Relaxed crystal structures

BaSnS2 (P21/c), relaxed in r2SCAN+rVV10:
{"group": "P2_1/c", "cell": {"a": 6.102, "b": 12.155, "c": 6.262, "beta": 97.26}, "sites": [["Ba", "4e", 0.063, 0.1188, 0.2594], ["Sn", "4e", 0.4527, 0.6317, 0.6979], ["S", "4e", 0.1311, 0.125, 0.7669], ["S", "4e", 0.4221, 0.6605, 0.1061]]}

Sn4TeS3 (Pm), relaxed in optB88-vdW:
{"group": "Pm", "cell": {"a": 4.662, "b": 4.133, "c": 11.529, "beta": 90.19}, "sites": [["Sn", "1a", 0, 0, 0], ["Sn", "1a", 0.1946, 0, 0.4706], ["Sn", "1b", 0.4026, 0.5, 0.7298], ["Sn", "1b", 0.7004, 0.5, 0.2183], ["Te", "1a", 0.8546, 0, 0.7435], ["S", "1a", 0.3317, 0, 0.2442], ["S", "1b", 0.3587, 0.5, 0.9598], ["S", "1b", 0.8257, 0.5, 0.4416]]}

SrSn3S4 (Pm), relaxed in r2SCAN+rVV10:
{"group": "Pm", "cell": {"a": 4.332, "b": 4.044, "c": 11.374, "beta": 92.04}, "sites": [["Sr", "1a", 0, 0, 0], ["Sn", "1a", 0.2075, 0, 0.5103], ["Sn", "1b", 0.5227, 0.5, 0.7302], ["Sn", "1b", 0.7185, 0.5, 0.2417], ["S", "1a", 0.3308, 0, 0.2518], ["S", "1a", 0.9171, 0, 0.7372], ["S", "1b", 0.4901, 0.5, 0.956], ["S", "1b", 0.8238, 0.5, 0.4628]]}

RhSnS (P21/c), relaxed in optB88-vdW:
{"group": "P2_1/c", "cell": {"a": 6.291, "b": 6.263, "c": 6.323, "beta": 112.26}, "sites": [["Rh", "4e", 0.2026, 0.0132, 0.1955], ["Sn", "4e", 0.3513, 0.6337, 0.1277], ["S", "4e", 0.1509, 0.1318, 0.8197]]}
